Relaxed crystal structures

LiY2AsO6 (P21/c), relaxed in r2SCAN:
{"group": "P2_1/n", "cell": {"a": 5.218, "b": 5.544, "c": 7.416, "beta": 89.26}, "sites": [["Y", "4e", 0.9822, 0.071, 0.2488], ["Li", "2c", 0, 0.5, 0], ["As", "2b", 0.5, 0, 0], ["O", "4e", 0.1001, 0.4666, 0.2643], ["O", "4e", 0.6741, 0.282, 0.055], ["O", "4e", 0.7124, 0.3221, 0.453]]}

Y4AlO6(AsO4) (Cc), relaxed in r2SCAN:
{"group": "Cc", "cell": {"a": 14.804, "b": 6.831, "c": 10.458, "beta": 121.95}, "sites": [["Y", "4a", 0.5352, 0.7502, 0.465], ["Y", "4a", 0.4639, 0.2359, 0.5344], ["Y", "4a", 0.127, 0.3707, 0.8317], ["Y", "4a", 0.8496, 0.6222, 0.1578], ["As", "4a", 0.3118, 0.5921, 0.1887], ["Al", "4a", 0.6797, 0.4052, 0.8042], ["O", "4a", 0.4068, 0.5086, 0.3584], ["O", "4a", 0.3746, 0.7912, 0.1744], ["O", "4a", 0.1971, 0.6464, 0.1748], ["O", "4a", 0.2942, 0.4337, 0.055], ["O", "4a", 0.0122, 0.4068, 0.8962], ["O", "4a", 0.5794, 0.4959, 0.6266], ["O", "4a", 0.6104, 0.2035, 0.8215], ["O", "4a", 0.8007, 0.3405, 0.8227], ["O", "4a", 0.7005, 0.5815, 0.9395], ["O", "4a", 0.9781, 0.6005, 0.1012]]}

Y4AlO6(AsO4) (Cc), relaxed in r2SCAN0:
{"group": "Cc", "cell": {"a": 14.73, "b": 6.802, "c": 10.427, "beta": 121.97}, "sites": [["Y", "4a", 0.5352, 0.7501, 0.465], ["Y", "4a", 0.4634, 0.2358, 0.5332], ["Y", "4a", 0.1269, 0.3712, 0.8312], ["Y", "4a", 0.8491, 0.6206, 0.1568], ["As", "4a", 0.3113, 0.5919, 0.1885], ["Al", "4a", 0.6792, 0.4051, 0.8032], ["O", "4a", 0.4057, 0.5103, 0.3576], ["O", "4a", 0.3731, 0.7891, 0.172], ["O", "4a", 0.1971, 0.6464, 0.1744], ["O", "4a", 0.2932, 0.4324, 0.0564], ["O", "4a", 0.0113, 0.4078, 0.8946], ["O", "4a", 0.5791, 0.4951, 0.6258], ["O", "4a", 0.6101, 0.204, 0.8211], ["O", "4a", 0.8001, 0.3402, 0.8216], ["O", "4a", 0.7, 0.5815, 0.9378], ["O", "4a", 0.9779, 0.5998, 0.1007]]}

Y4GaO6(AsO4) (Cc), relaxed in r2SCAN:
{"group": "Cc", "cell": {"a": 14.942, "b": 6.866, "c": 10.474, "beta": 121.85}, "sites": [["Y", "4a", 0.5352, 0.7549, 0.465], ["Y", "4a", 0.4664, 0.2381, 0.5363], ["Y", "4a", 0.1302, 0.3741, 0.8339], ["Y", "4a", 0.8555, 0.6291, 0.1591], ["As", "4a", 0.313, 0.5987, 0.1891], ["Ga", "4a", 0.684, 0.408, 0.8053], ["O", "4a", 0.407, 0.516, 0.3586], ["O", "4a", 0.3749, 0.7972, 0.174], ["O", "4a", 0.1986, 0.6492, 0.1748], ["O", "4a", 0.2967, 0.4405, 0.0562], ["O", "4a", 0.0156, 0.4017, 0.8982], ["O", "4a", 0.5765, 0.5005, 0.6224], ["O", "4a", 0.6089, 0.2021, 0.8219], ["O", "4a", 0.808, 0.3372, 0.8249], ["O", "4a", 0.7059, 0.5919, 0.9458], ["O", "4a", 0.9818, 0.597, 0.1032]]}

Y8AlSi2O16(AsO4) (P1), relaxed in r2SCAN:
{"group": "P1", "cell": {"a": 8.033, "b": 8.073, "c": 10.454, "alpha": 118.97, "beta": 118.56, "gamma": 49.8}, "sites": [["Y", "1a", 0.785, 0.2854, 0.465], ["Y", "1a", 0.2183, 0.679, 0.5291], ["Y", "1a", 0.7537, 0.4922, 0.8237], ["Y", "1a", 0.2341, 0.4535, 0.1568], ["Y", "1a", 0.2705, 0.7627, 0.9542], ["Y", "1a", 0.7061, 0.2085, 0.0279], ["Y", "1a", 0.4988, 0.7467, 0.3314], ["Y", "1a", 0.4752, 0.2085, 0.654], ["As", "1a", 0.7215, 0.8875, 0.1867], ["Al", "1a", 0.0818, 0.2587, 0.3003], ["Si", "1a", 0.2674, 0.0708, 0.8004], ["Si", "1a", 0.9014, 0.708, 0.6833], ["O", "1a", 0.897, 0.9095, 0.3578], ["O", "1a", 0.5835, 0.1439, 0.1619], ["O", "1a", 0.5481, 0.8276, 0.1702], ["O", "1a", 0.8685, 0.7034, 0.0544], ["O", "1a", 0.6035, 0.4064, 0.8895], ["O", "1a", 0.0897, 0.0617, 0.6352], ["O", "1a", 0.4027, 0.8179, 0.8216], ["O", "1a", 0.4352, 0.1306, 0.8165], ["O", "1a", 0.1222, 0.256, 0.9276], ["O", "1a", 0.3731, 0.5625, 0.0956], ["O", "1a", 0.8964, 0.8914, 0.8465], ["O", "1a", 0.1621, 0.5742, 0.6755], ["O", "1a", 0.8448, 0.5398, 0.6705], ["O", "1a", 0.7282, 0.8402, 0.552], ["O", "1a", 0.4162, 0.5895, 0.3918], ["O", "1a", 0.0786, 0.0664, 0.1221], ["O", "1a", 0.8053, 0.3895, 0.3082], ["O", "1a", 0.1361, 0.4469, 0.3181], ["O", "1a", 0.268, 0.1097, 0.4383], ["O", "1a", 0.574, 0.3667, 0.5963]]}

CaY7Si3O16(AsO4) (P1), relaxed in r2SCAN:
{"group": "P1", "cell": {"a": 8.011, "b": 8.034, "c": 10.51, "alpha": 118.81, "beta": 118.71, "gamma": 50.04}, "sites": [["Y", "1a", 0.785, 0.2854, 0.465], ["Ca", "1a", 0.2163, 0.6884, 0.5248], ["Y", "1a", 0.756, 0.4973, 0.8178], ["Y", "1a", 0.2356, 0.4628, 0.1547], ["Y", "1a", 0.2771, 0.7627, 0.9456], ["Y", "1a", 0.6991, 0.2112, 0.0158], ["Y", "1a", 0.5108, 0.7427, 0.3267], ["Y", "1a", 0.4682, 0.223, 0.6476], ["As", "1a", 0.7213, 0.8928, 0.178], ["Si", "1a", 0.0832, 0.2552, 0.2884], ["Si", "1a", 0.2693, 0.0772, 0.7973], ["Si", "1a", 0.8988, 0.7173, 0.6809], ["O", "1a", 0.9, 0.9089, 0.3474], ["O", "1a", 0.5829, 0.1494, 0.1526], ["O", "1a", 0.5487, 0.831, 0.1629], ["O", "1a", 0.8703, 0.709, 0.0483], ["O", "1a", 0.6008, 0.4122, 0.8825], ["O", "1a", 0.0923, 0.0757, 0.6331], ["O", "1a", 0.4079, 0.8274, 0.8248], ["O", "1a", 0.439, 0.1365, 0.8126], ["O", "1a", 0.1253, 0.2633, 0.9244], ["O", "1a", 0.3803, 0.5652, 0.0904], ["O", "1a", 0.901, 0.8978, 0.8449], ["O", "1a", 0.1591, 0.5797, 0.6733], ["O", "1a", 0.8382, 0.5502, 0.6661], ["O", "1a", 0.719, 0.8519, 0.5508], ["O", "1a", 0.4296, 0.5803, 0.3801], ["O", "1a", 0.0784, 0.0761, 0.1234], ["O", "1a", 0.8282, 0.3861, 0.3055], ["O", "1a", 0.1355, 0.4262, 0.3006], ["O", "1a", 0.2642, 0.1168, 0.4174], ["O", "1a", 0.587, 0.3582, 0.5937]]}

CaY7SbSi3O20 (P1), relaxed in r2SCAN:
{"group": "P1", "cell": {"a": 8.267, "b": 7.884, "c": 10.476, "alpha": 116.94, "beta": 119.71, "gamma": 48.98}, "sites": [["Y", "1a", 0.785, 0.2854, 0.465], ["Ca", "1a", 0.251, 0.6899, 0.5389], ["Y", "1a", 0.773, 0.4882, 0.8262], ["Y", "1a", 0.2768, 0.4215, 0.1358], ["Y", "1a", 0.2854, 0.7573, 0.9338], ["Y", "1a", 0.7198, 0.1824, 0.021], ["Y", "1a", 0.4739, 0.7716, 0.3144], ["Y", "1a", 0.4936, 0.2122, 0.6565], ["Sb", "1a", 0.7861, 0.8211, 0.2], ["Si", "1a", 0.0579, 0.2857, 0.2815], ["Si", "1a", 0.2882, 0.0678, 0.791], ["Si", "1a", 0.9062, 0.7081, 0.6764], ["O", "1a", 0.9001, 0.9157, 0.4023], ["O", "1a", 0.6317, 0.1322, 0.1773], ["O", "1a", 0.5344, 0.824, 0.15], ["O", "1a", 0.9034, 0.7037, 0.041], ["O", "1a", 0.6137, 0.4074, 0.8896], ["O", "1a", 0.134, 0.0731, 0.6192], ["O", "1a", 0.4226, 0.8048, 0.8098], ["O", "1a", 0.457, 0.1333, 0.8265], ["O", "1a", 0.1474, 0.2242, 0.9142], ["O", "1a", 0.3851, 0.5524, 0.0783], ["O", "1a", 0.8997, 0.9069, 0.8298], ["O", "1a", 0.162, 0.5782, 0.6723], ["O", "1a", 0.8564, 0.5409, 0.6772], ["O", "1a", 0.7013, 0.8428, 0.5399], ["O", "1a", 0.4124, 0.5831, 0.3663], ["O", "1a", 0.087, 0.0685, 0.139], ["O", "1a", 0.823, 0.4019, 0.308], ["O", "1a", 0.0422, 0.4813, 0.2444], ["O", "1a", 0.279, 0.1693, 0.4165], ["O", "1a", 0.612, 0.35, 0.6042]]}

Y8Al3AsO19 (P21), relaxed in r2SCAN:
{"group": "P2_1", "cell": {"a": 7.379, "b": 10.44, "c": 11.214, "beta": 108.79}, "sites": [["Y", "2a", 0.5157, 0.1042, 0.5225], ["Y", "2a", 0.0231, 0.093, 0.5563], ["Y", "2a", 0.3419, 0.114, 0.1709], ["Y", "2a", 0.8469, 0.1212, 0.182], ["Y", "2a", 0.4792, 0.8772, 0.9735], ["Y", "2a", 0.9709, 0.9168, 0.9396], ["Y", "2a", 0.6647, 0.8614, 0.3131], ["Y", "2a", 0.1596, 0.8781, 0.3392], ["As", "2a", 0.6849, 0.1667, 0.8625], ["Al", "2a", 0.1738, 0.173, 0.8781], ["Al", "2a", 0.7834, 0.8193, 0.6257], ["Al", "2a", 0.3527, 0.8184, 0.6386], ["O", "2a", 0.7801, 0.2583, -0.001], ["O", "2a", 0.235, 0.2707, 0.0162], ["O", "2a", 0.2468, 0.019, 0.9415], ["O", "2a", 0.0943, 0.2387, 0.7226], ["O", "2a", 0.4462, 0.2231, 0.8629], ["O", "2a", 0.6246, 0.2286, 0.7092], ["O", "2a", 0.6538, 0.0087, 0.8932], ["O", "2a", 0.0717, 0.9912, 0.1459], ["O", "2a", 0.5844, -0.0017, 0.1496], ["O", "2a", 0.9228, 0.1236, 0.865], ["O", "2a", 0.22, 0.7309, 0.5038], ["O", "2a", 0.7705, 0.7316, 0.4889], ["O", "2a", 0.7789, 0.9798, 0.586], ["O", "2a", 0.9434, 0.7804, 0.7718], ["O", "2a", 0.5758, 0.7548, 0.6452], ["O", "2a", 0.3613, 0.7664, 0.7884], ["O", "2a", 0.3017, 0.9749, 0.5815], ["O", "2a", 0.9294, 0.0051, 0.3617], ["O", "2a", 0.4289, 0.9871, 0.3504]]}

Y8AlSi2O16(AsO4) (P1), relaxed in r2SCAN:
{"group": "P1", "cell": {"a": 9.163, "b": 6.913, "c": 6.714, "alpha": 90.6, "beta": 105.35, "gamma": 91.42}, "sites": [["Y", "1a", 0.115, 0.146, 0.416], ["Y", "1a", 0.8585, 0.67, 0.0118], ["Y", "1a", 0.8477, 0.9027, 0.5225], ["Y", "1a", 0.1146, 0.3617, 0.9148], ["Y", "1a", 0.5132, 0.6522, 0.1891], ["Y", "1a", 0.4515, 0.1433, 0.2317], ["Y", "1a", 0.4701, 0.392, 0.7418], ["Y", "1a", 0.5174, 0.905, 0.7132], ["As", "1a", 0.1878, 0.6036, 0.4409], ["Al", "1a", 0.183, 0.9111, 0.9387], ["Si", "1a", 0.7902, 0.1274, -0.0017], ["Si", "1a", 0.7799, 0.4516, 0.4852], ["O", "1a", 0.2058, 0.4539, 0.6456], ["O", "1a", 0.1219, 0.4374, 0.2555], ["O", "1a", 0.3728, 0.6665, 0.4705], ["O", "1a", 0.0769, 0.7908, 0.4244], ["O", "1a", 0.3774, 0.3974, 0.0272], ["O", "1a", 0.1937, 0.0936, 0.132], ["O", "1a", 0.0931, 0.0525, 0.7267], ["O", "1a", 0.3818, 0.8846, -0.0222], ["O", "1a", 0.0915, 0.6956, 0.9659], ["O", "1a", 0.3725, 0.1367, 0.5384], ["O", "1a", 0.7792, 0.9635, 0.8137], ["O", "1a", 0.8694, 0.9994, 0.1991], ["O", "1a", 0.6081, 0.1664, 0.9651], ["O", "1a", 0.8786, 0.325, -0.0258], ["O", "1a", 0.5968, 0.9106, 0.4079], ["O", "1a", 0.7718, 0.6011, 0.2904], ["O", "1a", 0.8342, 0.6082, 0.6736], ["O", "1a", 0.5991, 0.3886, 0.4527], ["O", "1a", 0.8886, 0.2715, 0.499], ["O", "1a", 0.598, 0.6454, 0.8985]]}
